Relaxed structures: Ti3Bi2

In Ti3Bi2, every Ti atom was replaced by Sc, Cr, Zr or Hf. Each began in the structure of Ti3Bi2, and the atoms and the lattice relaxed within its symmetry.

Ti3Bi2 (R-3m), relaxed in PBEsol (our DFT code):
{"group": "R-3m", "cell": {"a": 5.879, "c": 20.67}, "sites": [["Bi", "6c", 0, 0, 0.0954], ["Bi", "6c", 0, 0, 0.3338], ["Ti", "18h", 0.0084, 0.5042, 0.8854]]}

Ti3Bi2 (R-3m), relaxed in LDA (VASP):
{"group": "R-3m", "cell": {"a": 5.83, "c": 20.497}, "sites": [["Bi", "6c", 0, 0, 0.0948], ["Bi", "6c", 0, 0, 0.3339], ["Ti", "18h", 0.0086, 0.5043, 0.8851]]}

Ti3Bi2 (R-3m), relaxed in r2SCAN+rVV10 (our DFT code):
{"group": "R-3m", "cell": {"a": 5.922, "c": 20.782}, "sites": [["Bi", "6c", 0, 0, 0.0972], ["Bi", "6c", 0, 0, 0.3336], ["Ti", "18h", 0.0084, 0.5042, 0.886]]}

Ti3Bi2 (R-3m), relaxed in OFR2 (VASP):
{"group": "R-3m", "cell": {"a": 5.9, "c": 20.76}, "sites": [["Bi", "6c", 0, 0, 0.0972], ["Bi", "6c", 0, 0, 0.3336], ["Ti", "18h", 0.008, 0.504, 0.8861]]}

Ti3Bi2 (R-3m), relaxed in HSE06 (our DFT code):
{"group": "R-3m", "cell": {"a": 5.898, "c": 20.858}, "sites": [["Bi", "6c", 0, 0, 0.0971], ["Bi", "6c", 0, 0, 0.3336], ["Ti", "18h", 0.0117, 0.5058, 0.8857]]}

Sc3Bi2 (R-3m), relaxed in PBEsol (our DFT code):
{"group": "R-3m", "cell": {"a": 6.466, "c": 21.604}, "sites": [["Bi", "6c", 0, 0, 0.1116], ["Bi", "6c", 0, 0, 0.3326], ["Sc", "18h", 0.0004, 0.5002, 0.1043]]}

Sc3Bi2 (R-3m), relaxed in LDA (VASP):
{"group": "R-3m", "cell": {"a": 6.387, "c": 21.484}, "sites": [["Bi", "6c", 0, 0, 0.1113], ["Bi", "6c", 0, 0, 0.3325], ["Sc", "18h", 0.0007, 0.5003, 0.1046]]}

Sc3Bi2 (R-3m), relaxed in r2SCAN+rVV10 (our DFT code):
{"group": "R-3m", "cell": {"a": 6.554, "c": 21.561}, "sites": [["Bi", "6c", 0, 0, 0.1126], ["Bi", "6c", 0, 0, 0.3324], ["Sc", "18h", 0.0007, 0.5003, 0.1037]]}

Sc3Bi2 (R-3m), relaxed in OFR2 (VASP):
{"group": "R-3m", "cell": {"a": 6.514, "c": 21.57}, "sites": [["Bi", "6c", 0, 0, 0.113], ["Bi", "6c", 0, 0, 0.3325], ["Sc", "18h", 0.0008, 0.5004, 0.1037]]}

Sc3Bi2 (R-3m), relaxed in HSE06 (our DFT code):
{"group": "R-3m", "cell": {"a": 6.594, "c": 21.544}, "sites": [["Bi", "6c", 0, 0, 0.1134], ["Bi", "6c", 0, 0, 0.3322], ["Sc", "18h", 0.0012, 0.5006, 0.1034]]}

Cr3Bi2 (R-3m), relaxed in PBEsol (our DFT code):
{"group": "R-3m", "cell": {"a": 5.762, "c": 18.668}, "sites": [["Bi", "6c", 0, 0, 0.093], ["Bi", "6c", 0, 0, 0.3305], ["Cr", "18h", 0.0292, 0.5146, 0.1249]]}

Cr3Bi2 (R-3m), relaxed in LDA (VASP):
{"group": "R-3m", "cell": {"a": 5.746, "c": 18.43}, "sites": [["Bi", "6c", 0, 0, 0.0928], ["Bi", "6c", 0, 0, 0.3303], ["Cr", "18h", 0.0303, 0.5151, 0.1256]]}

Cr3Bi2 (R-3m), relaxed in r2SCAN+rVV10 (our DFT code):
{"group": "R-3m", "cell": {"a": 5.789, "c": 18.694}, "sites": [["Bi", "6c", 0, 0, 0.0949], ["Bi", "6c", 0, 0, 0.3295], ["Cr", "18h", 0.0338, 0.5169, 0.1238]]}

Cr3Bi2 (R-3m), relaxed in OFR2 (VASP):
{"group": "R-3m", "cell": {"a": 5.808, "c": 18.54}, "sites": [["Bi", "6c", 0, 0, 0.0944], ["Bi", "6c", 0, 0, 0.3298], ["Cr", "18h", 0.0337, 0.5169, 0.1249]]}

Cr3Bi2 (R-3m), relaxed in HSE06 (our DFT code):
{"group": "R-3m", "cell": {"a": 5.754, "c": 18.935}, "sites": [["Bi", "6c", 0, 0, 0.0987], ["Bi", "6c", 0, 0, 0.3269], ["Cr", "18h", 0.0494, 0.5247, 0.1212]]}

Zr3Bi2 (R-3m), relaxed in PBEsol (our DFT code):
{"group": "R-3m", "cell": {"a": 6.243, "c": 22.154}, "sites": [["Bi", "6c", 0, 0, 0.0993], ["Bi", "6c", 0, 0, 0.3336], ["Zr", "18h", 0.0077, 0.5038, 0.8892]]}

Zr3Bi2 (R-3m), relaxed in LDA (VASP):
{"group": "R-3m", "cell": {"a": 6.196, "c": 22.049}, "sites": [["Bi", "6c", 0, 0, 0.0987], ["Bi", "6c", 0, 0, 0.3337], ["Zr", "18h", 0.008, 0.504, 0.889]]}

Zr3Bi2 (R-3m), relaxed in r2SCAN+rVV10 (our DFT code):
{"group": "R-3m", "cell": {"a": 6.316, "c": 22.239}, "sites": [["Bi", "6c", 0, 0, 0.102], ["Bi", "6c", 0, 0, 0.3335], ["Zr", "18h", 0.0074, 0.5037, 0.8902]]}

Zr3Bi2 (R-3m), relaxed in OFR2 (VASP):
{"group": "R-3m", "cell": {"a": 6.276, "c": 22.25}, "sites": [["Bi", "6c", 0, 0, 0.1023], ["Bi", "6c", 0, 0, 0.3335], ["Zr", "18h", 0.0068, 0.5034, 0.8903]]}

Zr3Bi2 (R-3m), relaxed in HSE06 (our DFT code):
{"group": "R-3m", "cell": {"a": 6.316, "c": 22.252}, "sites": [["Bi", "6c", 0, 0, 0.1029], ["Bi", "6c", 0, 0, 0.3334], ["Zr", "18h", 0.008, 0.504, 0.8903]]}

Hf3Bi2 (R-3m), relaxed in PBEsol (our DFT code):
{"group": "R-3m", "cell": {"a": 6.206, "c": 21.857}, "sites": [["Bi", "6c", 0, 0, 0.0955], ["Bi", "6c", 0, 0, 0.3331], ["Hf", "18h", 0.0041, 0.5021, 0.888]]}

Hf3Bi2 (R-3m), relaxed in LDA (VASP):
{"group": "R-3m", "cell": {"a": 6.142, "c": 21.743}, "sites": [["Bi", "6c", 0, 0, 0.0949], ["Bi", "6c", 0, 0, 0.3331], ["Hf", "18h", 0.0043, 0.5021, 0.8877]]}

Hf3Bi2 (R-3m), relaxed in r2SCAN+rVV10 (our DFT code):
{"group": "R-3m", "cell": {"a": 6.258, "c": 21.819}, "sites": [["Bi", "6c", 0, 0, 0.0972], ["Bi", "6c", 0, 0, 0.333], ["Hf", "18h", 0.0048, 0.5024, 0.8884]]}

Hf3Bi2 (R-3m), relaxed in OFR2 (VASP):
{"group": "R-3m", "cell": {"a": 6.221, "c": 21.796}, "sites": [["Bi", "6c", 0, 0, 0.0973], ["Bi", "6c", 0, 0, 0.333], ["Hf", "18h", 0.0043, 0.5022, 0.8884]]}

Hf3Bi2 (R-3m), relaxed in HSE06 (our DFT code):
{"group": "R-3m", "cell": {"a": 6.306, "c": 21.848}, "sites": [["Bi", "6c", 0, 0, 0.0981], ["Bi", "6c", 0, 0, 0.3327], ["Hf", "18h", 0.0048, 0.5024, 0.8885]]}

Zr3Bi2 (R-3m), held on the lattice of Ti3Bi2, relaxed in r2SCAN (our DFT code):
{"group": "R-3m", "cell": {"a": 5.947, "c": 20.894}, "sites": [["Bi", "6c", 0, 0, 0.0892], ["Bi", "6c", 0, 0, 0.3344], ["Zr", "18h", 0.0109, 0.5055, 0.8882]]}

Zr3Bi2 (R-3m), held on the lattice of Ti3Bi2, relaxed in PBEsol (our DFT code):
{"group": "R-3m", "cell": {"a": 5.879, "c": 20.669}, "sites": [["Bi", "6c", 0, 0, 0.0862], ["Bi", "6c", 0, 0, 0.3346], ["Zr", "18h", 0.0111, 0.5055, 0.8876]]}

Zr3Bi2 (R-3m), held on the lattice of Ti3Bi2, relaxed in LDA (VASP):
{"group": "R-3m", "cell": {"a": 5.83, "c": 20.497}, "sites": [["Bi", "6c", 0, 0, 0.0851], ["Bi", "6c", 0, 0, 0.3347], ["Zr", "18h", 0.0114, 0.5057, 0.8873]]}

Zr3Bi2 (R-3m), held on the lattice of Ti3Bi2, relaxed in r2SCAN+rVV10 (our DFT code):
{"group": "R-3m", "cell": {"a": 5.922, "c": 20.782}, "sites": [["Bi", "6c", 0, 0, 0.0881], ["Bi", "6c", 0, 0, 0.3345], ["Zr", "18h", 0.0112, 0.5056, 0.888]]}

Zr3Bi2 (R-3m), held on the lattice of Ti3Bi2, relaxed in OFR2 (VASP):
{"group": "R-3m", "cell": {"a": 5.9, "c": 20.758}, "sites": [["Bi", "6c", 0, 0, 0.0879], ["Bi", "6c", 0, 0, 0.3345], ["Zr", "18h", 0.0107, 0.5054, 0.8881]]}

Zr3Bi2 (R-3m), held on the lattice of Ti3Bi2, relaxed in HSE06 (our DFT code):
{"group": "R-3m", "cell": {"a": 5.898, "c": 20.869}, "sites": [["Bi", "6c", 0, 0, 0.0888], ["Bi", "6c", 0, 0, 0.3342], ["Zr", "18h", 0.0107, 0.5053, 0.8883]]}
